Relaxed structures from a DFT study of interstitial O near the interface of amorphous Al2O3 on amorphous InGaZn4O7

They can include metastable forms and reference structures, such as a clean host or a free molecule. Learned potentials proposed many of the starting structures, and made any amorphous part.

A periodic cell (Al104Ga22In22O311Zn88, charge -2), relaxed in HSE06:
547
Lattice="11 11 0 -11 11 0 0 0 25.5228" pbc="T T T"
Zn 0.721 1.421 0.097
O 5.531 14.837 0.15
Zn 3.593 15.317 0.069
Zn 3.408 4.422 0.156
O -2.438 7.788 0.162
Zn 0.535 12.366 0.157
Zn 2.413 17.827 0.153
O -2.451 18.711 0.244
Zn 5.053 8.698 0.323
Ga -4.477 11.651 0.304
Al -0.441 15.612 0.282
Al -0.359 4.642 0.35
Zn 2.186 7.028 0.41
Zn -0.503 7.948 0.431
Zn -5.921 8.89 0.377
O -3.916 9.846 0.503
Ga 6.646 11.49 0.481
O -5.558 15.46 0.484
Zn -0.471 18.824 0.46
O 7 9.725 0.551
In -3.445 5.9 0.665
O -7.877 8.762 0.726
O 3.174 8.878 0.78
In -3.659 16.718 0.825
O -5.013 7.298 1.387
O 5.908 7.29 1.385
Zn -2.407 13.188 1.433
Zn 8.659 13.306 1.359
O 2.996 16.584 1.442
O 2.886 5.668 1.509
O -7.08 12.793 1.519
O 3.958 12.865 1.648
O -0.502 1.567 1.749
O -0.542 12.553 1.854
O -3.205 3.982 2.04
In -3.286 8.552 2.048
O -4.208 12.327 2.037
O -0.184 4.515 2.139
O 0.826 7.654 2.119
In 7.706 8.437 2.105
O 6.894 12.355 2.086
O -3.244 14.847 2.118
O -0.249 15.531 2.105
In -5.362 14.137 2.204
In 5.758 14.196 2.24
O 0.758 18.588 2.158
Zn -6.535 6.564 2.326
Zn 4.441 6.509 2.369
Zn -8.691 8.844 2.518
Zn 1.307 16.716 2.48
Zn 1.286 5.752 2.633
O -2.393 6.644 2.571
Zn 2.368 8.919 2.622
O -2.715 17.496 2.649
Zn 10.664 10.884 2.673
Zn -0.296 10.911 2.801
O -9.343 10.675 2.932
Ga -7.937 11.957 2.89
O -1.495 9.396 2.957
Ga 3.055 11.995 3.015
O -1.486 20.337 2.953
Zn 0.336 2.788 3.133
O 1.681 10.705 3.065
Zn 0.316 13.844 3.113
O 4.867 4.884 3.328
O 4.904 15.905 3.264
Zn -0.569 7.725 3.542
In -2.062 4.847 3.609
O -7.244 7.921 3.593
O 3.781 7.925 3.636
O -4.076 9.579 3.647
O 6.95 9.603 3.635
In -2.097 15.778 3.631
Zn -0.479 18.755 3.643
O 2.192 2.433 3.727
O -6.649 11.001 3.791
O 4.39 11.053 3.839
Zn -4.722 11.608 3.766
Zn 6.31 11.65 3.837
O 2.179 13.489 3.756
O 5.581 13.559 4.328
Zn 5.292 8.932 4.428
Zn -5.778 8.974 4.405
O -5.555 13.513 4.358
O 1.928 16.487 4.404
O 1.943 5.461 4.475
In 3.452 3.845 4.599
Ga -2.387 10.019 4.596
Ga 8.643 10.021 4.581
In 3.437 14.919 4.556
O -0.793 3.395 4.677
O 10.276 11.192 4.711
O -0.78 14.401 4.7
Zn -5.233 5.739 4.801
O -0.738 11.156 4.809
Zn -5.22 16.71 4.824
O 0.913 8.395 4.877
O 0.939 19.449 4.929
O -1.047 6.316 5.024
Zn -9.918 10.416 4.972
O -1.07 17.331 4.987
Zn 2.6 7.312 5.084
Zn 1.038 10.347 5.126
Zn 2.598 18.319 5.06
O -3.419 5.027 5.266
O -3.365 11.443 5.325
O -3.419 15.979 5.327
O 7.68 11.431 5.359
O -4.662 7.378 5.567
O 6.367 7.364 5.562
In 0.37 4.827 5.742
Zn -6.772 11.525 5.657
Zn 4.236 11.462 5.723
In 0.379 15.861 5.715
O -2.086 8.638 5.784
O -2.058 19.657 5.795
Ga -2.884 6.869 5.893
Zn -1.596 12.551 5.928
Zn 9.416 12.559 5.902
Ga -2.852 17.858 5.883
O 4.629 15.652 6.043
O 4.623 4.639 6.084
O 5.083 9.738 6.188
O -5.98 9.76 6.178
O -8.628 11.211 6.178
O 2.382 11.216 6.224
In -4.587 14.212 6.168
In 6.44 14.233 6.158
In -0.262 7.953 6.594
In -0.243 19.013 6.641
O 1.765 3.563 6.686
O 1.772 14.598 6.678
O 3.246 18.705 6.839
O 3.236 7.726 6.861
Zn -4.419 10.819 6.872
Zn 6.621 10.81 6.897
Zn 1.49 1.641 7.029
O -5.671 12.463 7.008
O 5.358 12.463 7.004
Zn 1.493 12.678 7.016
O -2.84 13.439 7.146
O 8.185 13.475 7.134
Zn -5.693 8.135 7.2
Zn 5.309 8.116 7.209
O 0.544 6.163 7.424
Zn -8.219 9.593 7.404
O 0.543 17.184 7.401
Zn 2.745 9.584 7.466
O -0.325 1.439 7.6
O 0.742 9.409 7.589
O -0.313 12.469 7.614
O -2.283 6.912 7.726
O -2.274 17.912 7.726
O 0.8 20.364 7.715
Zn 4.668 16.146 7.929
Zn 4.669 5.12 7.962
Zn 2.302 6.793 8.249
O -4.762 15.041 8.195
O 6.237 15.059 8.165
Zn 2.298 17.822 8.247
O -4.258 9.678 8.427
Zn -1.306 2.854 8.543
Ga 1.955 3.823 8.53
O -5.402 6.771 8.529
O 5.594 6.76 8.538
O 6.758 9.678 8.454
Zn -1.318 13.863 8.543
Ga 1.961 14.844 8.523
Zn -6.781 12.18 8.573
Zn 4.229 12.194 8.568
Zn 0.035 10.833 8.658
Zn 0.044 21.83 8.676
Zn -3.7 5.639 8.816
Zn -4.021 13.367 8.797
Zn 6.987 13.389 8.786
Zn -3.698 16.629 8.809
O -7.174 10.299 8.919
O 3.83 10.311 8.929
O -8.463 13.107 8.901
O 2.551 13.129 8.899
Zn -0.756 16.732 8.943
Zn -0.759 5.726 8.959
O 3.1 5.113 9.113
In -2.703 8.534 9.102
In 8.308 8.52 9.115
O 3.115 16.125 9.1
O -2.224 4.475 9.344
O -2.218 15.477 9.346
O 0.381 4.002 9.428
O 0.392 15.029 9.426
O -1.51 10.123 9.701
O 9.487 10.121 9.711
O 2.4 7.711 9.892
O -5.329 12.413 9.932
O 5.682 12.423 9.923
O 2.426 18.684 9.915
Zn -5.308 10.256 10.088
Zn 5.694 10.253 10.094
O 8.552 13.046 10.081
O -2.452 13.051 10.083
O -0.519 7.1 10.295
O -9.837 10.974 10.295
O 1.171 10.967 10.272
O -0.525 18.104 10.286
O -3.459 7.117 10.405
Zn -5.479 7.289 10.39
Zn 5.528 7.279 10.401
O -3.459 18.106 10.411
In -8.16 9.61 10.677
In 2.847 9.613 10.694
Ga -2.438 11.378 10.822
Ga 8.551 11.373 10.824
In -8.851 12.692 10.993
In 2.149 12.695 10.979
Ga -2.574 3.685 11.107
Ga 1.116 7.25 11.087
Ga -2.585 14.685 11.11
Ga 1.108 18.252 11.082
Zn 3.476 5.106 11.228
O 4.764 8.847 11.248
O -6.234 8.856 11.242
Zn 3.476 16.117 11.21
Zn 0.403 4.403 11.391
Zn -0.223 9.961 11.402
O -3.834 10.406 11.375
O 7.155 10.41 11.393
Ga -5.602 13.472 11.4
Ga 5.406 13.476 11.395
O -4.399 14.892 11.379
O 6.61 14.894 11.366
Zn 0.398 15.409 11.386
Zn -0.232 20.955 11.403
O -7.302 14.182 11.489
O 3.708 14.19 11.499
Zn -2.01 6.969 11.716
Zn -2.011 17.956 11.719
O -7.51 11.31 11.815
O 3.49 11.32 11.819
O -1.404 4.934 11.852
O -6.049 6.151 11.943
O -1.411 15.933 11.857
O 4.95 6.143 11.952
O 1.203 8.811 12.048
O 1.195 19.809 12.045
O 1.719 5.755 12.075
O 1.713 16.761 12.074
O 0.721 2.656 12.159
O -1.206 11.433 12.164
O 9.776 11.415 12.177
O 0.731 13.663 12.152
O -1.59 8.662 12.653
O -1.595 19.645 12.657
Zn -4.523 5.31 12.779
Zn -4.533 16.296 12.804
O -2.523 2.648 12.908
O -2.541 13.634 12.902
Zn -6.264 7.865 12.977
Zn 4.734 7.853 12.984
Zn -3.256 9.595 13.026
Zn 7.745 9.582 13.033
Ga -0.808 1.958 13.114
O -5.378 12.638 13.143
O 5.637 12.637 13.138
Ga -0.81 12.979 13.119
Al -6.889 11.539 13.417
Al 4.122 11.537 13.421
O -2.991 6.251 13.613
O -3.003 17.239 13.635
Zn 0.026 8.576 13.698
Zn 0.025 19.581 13.699
Zn -1.325 5.292 13.804
Zn -1.33 16.297 13.811
O 3.021 7.532 13.904
O 3.017 18.552 13.893
Al 2.022 17.082 14.033
Al 2.025 6.065 14.06
O -4.651 8.346 14.102
O 6.337 8.322 14.118
Ga -3.883 13.413 14.13
Ga 7.125 13.425 14.125
Zn 1.571 13.706 14.141
Zn -6.687 14.237 14.123
Zn 4.322 14.257 14.078
Zn 1.554 2.716 14.163
O 2.746 15.442 14.23
O 2.747 4.43 14.265
O 0.248 6.68 14.256
O 4.23 9.994 14.346
O -7.836 12.664 14.269
O 3.19 12.671 14.278
O 6.199 15.074 14.335
O 0.235 17.681 14.253
O 0.179 1.266 14.44
O -0.412 3.774 14.413
O -6.768 10.003 14.35
O 0.2 12.254 14.414
O -0.45 14.746 14.394
O -4.818 15.059 14.364
O 7.224 10.619 14.63
O -3.782 10.658 14.616
O 1.244 9.633 14.832
O 1.241 20.645 14.829
Al -3.423 7.333 14.97
Al -8.143 8.941 14.959
Al 2.86 8.927 14.961
Al -3.438 18.318 14.995
Al -5.204 9.782 15.262
Al 5.79 9.759 15.271
Al 0.375 11.006 15.548
Al -10.624 11.012 15.565
O -1.953 7.846 15.839
O -3.205 12.892 15.786
O 7.799 12.879 15.779
O -1.981 18.85 15.872
O 1.837 5.994 16.02
O -1.278 10.434 15.959
O 9.728 10.435 15.98
Al -2.868 11.188 15.995
Al 8.128 11.171 16.002
O 4.361 16.704 15.992
O 1.851 17.024 15.99
Al -0.21 3.796 16.132
O 4.355 5.672 16.056
Al 0.216 6.715 16.078
Al -0.227 14.777 16.111
Al 2.985 15.444 16.133
Al -5.096 15.76 16.085
Al 5.908 15.787 16.05
Al 0.22 17.716 16.079
Al 2.973 4.421 16.189
O -4.176 6.388 16.224
O -6.412 14.221 16.196
O 4.615 14.246 16.157
O 1.512 14.264 16.242
O 1.512 3.248 16.296
O -4.171 17.357 16.252
O -0.881 5.437 16.605
O 3.179 8.43 16.604
O -7.823 8.456 16.609
O -5.666 11.174 16.58
O 5.356 11.162 16.559
O -0.885 16.428 16.585
O -4.626 8.914 16.694
O 6.322 8.873 16.715
O -3.589 4.167 16.956
Al -1.254 8.974 16.964
O 0.935 11.534 17.042
O -3.602 15.14 16.992
Al -1.26 19.975 16.987
O 0.345 8.198 17.078
O -10.048 11.528 17.059
Al 4.871 12.783 17.116
O 0.344 19.207 17.076
O -1.141 2.889 17.241
Al -6.159 12.776 17.177
O -1.134 13.863 17.235
Al 3.507 17.508 17.388
Al -2.442 5.371 17.541
Al 3.519 6.466 17.452
Al 1.648 12.994 17.503
Al 7.977 13.555 17.523
Al -2.453 16.363 17.535
Al 1.635 1.988 17.571
Al -3.031 13.53 17.555
O -3.255 11.022 17.736
O 7.745 10.958 17.737
Al 6.424 7.442 17.822
Al -4.564 7.468 17.783
Al 1.936 8.664 17.857
O 3.309 12.52 17.916
O 3.094 15.74 17.902
Al 1.93 19.696 17.872
O 3.074 4.707 17.981
Al 6.082 10.227 17.991
Al -4.908 10.253 17.991
O -7.707 12.528 18.017
O 6.198 13.337 18.208
O -4.833 13.339 18.267
O -5.972 6.58 18.414
O 5.033 6.541 18.471
O -3.21 6.601 18.561
O 2.435 7.202 18.641
O -3.225 17.565 18.588
O 2.4 18.196 18.603
O -1.504 9.435 18.659
O -1.484 20.426 18.691
O -8.788 10.067 18.916
O 2.232 10.056 18.855
O 1.13 13.937 18.886
O 1.086 2.928 18.956
Al -0.802 3.069 19.103
O -1.838 4.565 19.084
O -4.973 8.819 19.067
O 6.008 8.804 19.099
O -2.186 12.897 19.093
O 8.808 12.876 19.064
Al -0.764 14.065 19.089
O -1.811 15.555 19.064
Al -2.044 11.138 19.256
O 5.1 11.126 19.32
Al 8.948 11.121 19.25
Al 3.343 11.364 19.264
O -5.904 11.116 19.352
Al -7.666 11.355 19.363
Al 2.565 15.171 19.448
Al 2.518 4.18 19.554
Al 5.75 14.075 19.737
Al -5.281 14.057 19.802
O -4.522 4.67 20.02
Al -5.764 5.92 20.044
Al -0.968 8.497 20.04
O 3.955 14.07 20.044
O 1.133 5.313 20.069
Al -2.81 5.626 20.146
Al 5.211 5.903 20.109
O 0.759 8.432 20.138
O -4.543 15.648 20.104
O 1.206 16.25 20.064
Al -0.966 19.493 20.085
O -7.081 14.059 20.186
Al -2.767 16.578 20.154
O 0.761 19.418 20.212
Al 2.042 6.965 20.35
O -0.328 11.26 20.267
O 10.688 11.252 20.299
Al 2.085 17.925 20.32
O -1.613 6.974 20.436
Al 1.184 10.174 20.434
O -1.635 17.971 20.443
Al -5.91 8.6 20.549
Al -9.8 10.157 20.527
Al 5.073 8.622 20.589
O -3.242 10.794 20.553
O 7.762 10.814 20.563
O 3.633 16.54 20.596
O 3.586 5.546 20.657
O 2.453 11.447 20.799
O -0.514 3.051 20.938
O -7.628 8.27 20.909
Al -4.885 11.297 20.896
O -8.504 11.396 20.941
Al 6.109 11.353 20.872
O -0.404 14.025 20.898
O 3.353 8.305 20.986
O -5.065 7.127 21.149
O 5.884 7.132 21.211
O -5.153 12.998 21.218
O 5.873 13.06 21.161
Al 0.52 4.394 21.412
Al 0.698 15.282 21.413
O -1.464 9.177 21.603
O -1.527 20.139 21.648
Al -0.269 1.454 21.678
O -5.692 9.935 21.655
O 5.309 9.984 21.653
Al -0.296 12.453 21.68
Al 4.139 13.669 21.85
Al -6.773 13.56 21.941
O 2.116 3.81 22.039
O -2.617 5.558 22.001
O 2.385 14.674 22.034
O -2.487 16.459 21.991
O 1.851 6.655 22.141
O 1.928 17.595 22.101
Al -1.93 7.306 22.157
Al -2.575 10.47 22.222
Al 8.419 10.482 22.232
Al -1.918 18.231 22.179
O 0.961 10.092 22.363
O 0.889 21.107 22.45
Al 3.268 5.301 22.538
O -1.818 12.131 22.48
O 9.232 12.107 22.53
Al 3.383 16.314 22.499
Al 2.323 11.366 22.599
Al -7.964 8.01 22.686
Al 3.012 8.047 22.759
Al -8.723 11.327 22.813
O 3.945 12.154 22.795
O 4.789 15.072 22.796
O 1.006 1.699 22.931
O 1.022 12.654 22.926
O -6.415 15.004 22.924
O -0.235 4.838 22.965
O -3.309 7.926 22.989
O -4.156 11.22 23.036
O 6.838 11.319 22.985
O -7.099 12.161 23.018
O 0.224 15.685 23.027
O -6.708 6.805 23.102
Al 5.986 7.102 23.088
Al -4.95 7.179 23.072
O 7.691 7.71 23.12
O 4.225 6.781 23.184
O -0.53 7.503 23.242
O -0.509 18.44 23.225
Al -2.062 4.623 23.355
Al -0.357 9.308 23.361
O -7.706 9.708 23.377
Al -5.922 10.354 23.412
Al 5.065 10.563 23.367
O -3.642 14.277 23.429
O 7.59 14.379 23.393
Al -0.394 20.252 23.421
O 3.277 9.831 23.478
Al 7.898 12.659 23.531
Al -2.866 15.825 23.543
Al -3.124 12.627 23.581
Al 0.874 17.308 23.605
Al 0.832 6.379 23.662
Al 1.552 3.35 23.765
Al 1.539 14.402 23.775
O -1.982 9.93 23.857
O 8.937 9.878 23.887
O 5.794 8.812 24.049
Al 6.073 15.193 23.999
O -4.431 16.594 24.037
O 2.221 5.134 24.099
O -5.184 8.745 24.075
O 2.457 16.15 24.123
O 1.944 18.83 24.133
O -4.412 5.845 24.209
O 1.961 7.87 24.223
Al -5.206 14.811 24.271
Al -3.286 8.926 24.534
Al 7.708 8.802 24.579
O 2.925 13.741 24.747
Al -8.884 9.502 24.917
O -8.157 13.811 24.862
Al 2.12 9.581 24.982
O -8.812 11.327 25.003
O -5.445 13.163 24.951
O 0.289 3.226 25.085
O -1.957 4.808 25.131
O 0.31 9.53 25.073
O 5.036 11.388 25.074
O -2.076 15.832 25.141
O 0.297 20.444 25.117
O -6.129 10.86 25.185
Al -7.132 12.408 25.171
O 0.359 14.194 25.175
O -2.803 12.371 25.264
O 8.008 12.47 25.25
O 0.318 6.198 25.434
O 0.378 17.116 25.399
O 2.155 11.327 25.454
Al 3.597 12.358 25.5
